Relaxed structures: Pnma Ru4Si3(001) on I4/mmm Ba2SnO4(001)

4 cells of Ru4Si3(001) on 5 of Ba2SnO4(001), with [010] along [010]; the film is strained by +3.4% and +0.1% in the plane and −1.7% along its normal. The learned potential PET-MAD placed the film on the substrate, for up to three pairs of terminations. DFT then relaxed up to 6 Å on each side of the interface, with the rest of the substrate held and the rest of the film rigid, and the same atoms of each slab alone.

The strained slab of Pnma Ru4Si3(001) alone (64 Ru and 48 Si atoms), relaxed in r2SCAN+rVV10:
112
Lattice="4.1438 0 0 0 20.719 0 0 0 28.8" pbc="T T F"
Si 0.004 2.387 6.704
Ru 0.004 4.993 6.71
Si 0.004 7.566 6.704
Ru 0.004 10.173 6.71
Si 0.004 12.746 6.704
Ru 0.004 15.353 6.71
Si 0.004 17.926 6.704
Ru 0.004 20.533 6.71
Si 2.076 4.16 7.649
Si 2.076 9.339 7.649
Si 2.076 14.519 7.649
Si 2.076 19.699 7.649
Ru 2.076 1.631 7.696
Ru 2.076 6.811 7.696
Ru 2.076 11.991 7.696
Ru 2.076 17.171 7.696
Si 0.004 0.598 8.928
Ru 0.004 3.268 8.948
Si 0.004 5.777 8.928
Ru 0.004 8.447 8.948
Si 0.004 10.957 8.928
Ru 0.004 13.627 8.947
Si 0.004 16.137 8.928
Ru 0.004 18.807 8.948
Ru 2.076 5.039 9.942
Ru 2.076 10.219 9.942
Ru 2.076 15.398 9.942
Ru 2.076 20.578 9.942
Si 2.076 2.54 10.138
Si 2.076 7.72 10.138
Si 2.076 12.9 10.138
Si 2.076 18.08 10.138
Ru 0.003 1.506 11.107
Ru 0.003 6.685 11.107
Ru 0.003 11.865 11.107
Ru 0.003 17.045 11.107
Ru 0.006 4.1 11.582
Ru 0.006 9.28 11.582
Ru 0.006 14.46 11.582
Ru 0.006 19.639 11.582
Si 2.078 0.012 12.421
Si 2.078 5.192 12.421
Si 2.078 10.371 12.421
Si 2.078 15.551 12.421
Ru 2.075 2.45 12.734
Ru 2.075 7.63 12.734
Ru 2.075 12.81 12.734
Ru 2.075 17.99 12.734
Ru 0.005 0.683 13.765
Si 0.003 3.221 13.779
Ru 0.005 5.863 13.765
Si 0.003 8.4 13.779
Ru 0.005 11.043 13.765
Si 0.003 13.58 13.779
Ru 0.005 16.222 13.765
Si 0.003 18.76 13.779
Si 2.075 1.538 14.979
Ru 2.075 4.178 14.997
Si 2.075 6.718 14.979
Ru 2.075 9.358 14.997
Si 2.075 11.898 14.979
Ru 2.075 14.538 14.997
Si 2.075 17.077 14.979
Ru 2.075 19.718 14.997
Ru 0.003 2.415 16.075
Si 0.002 5.055 16.091
Ru 0.003 7.595 16.075
Si 0.002 10.235 16.091
Ru 0.003 12.775 16.075
Si 0.002 15.414 16.091
Ru 0.003 17.954 16.075
Si 0.002 20.594 16.091
Ru 2.073 0.732 17.305
Si 2.073 3.373 17.294
Ru 2.073 5.912 17.305
Si 2.073 8.553 17.294
Ru 2.073 11.092 17.305
Si 2.073 13.733 17.294
Ru 2.073 16.271 17.305
Si 2.073 18.913 17.294
Ru 0.002 4.132 18.344
Ru 0.002 9.312 18.344
Ru 0.002 14.491 18.344
Ru 0.002 19.671 18.344
Si 0.004 1.357 18.759
Si 0.004 6.536 18.759
Si 0.004 11.716 18.759
Si 0.004 16.896 18.759
Ru 2.076 2.519 19.488
Ru 2.076 7.699 19.488
Ru 2.076 12.879 19.488
Ru 2.076 18.059 19.488
Ru 2.074 5.117 19.909
Ru 2.074 10.296 19.909
Ru 2.074 15.476 19.909
Ru 2.074 20.656 19.909
Si 0.005 3.925 20.81
Si 0.005 9.105 20.81
Si 0.005 14.284 20.81
Si 0.005 19.464 20.81
Ru 0.003 1.517 21.197
Ru 0.003 6.697 21.197
Ru 0.003 11.877 21.197
Ru 0.003 17.056 21.197
Ru 2.075 3.46 22.033
Ru 2.075 8.64 22.033
Ru 2.075 13.82 22.033
Ru 2.075 18.999 22.033
Si 2.074 0.844 22.084
Si 2.074 6.024 22.084
Si 2.074 11.204 22.084
Si 2.074 16.383 22.084
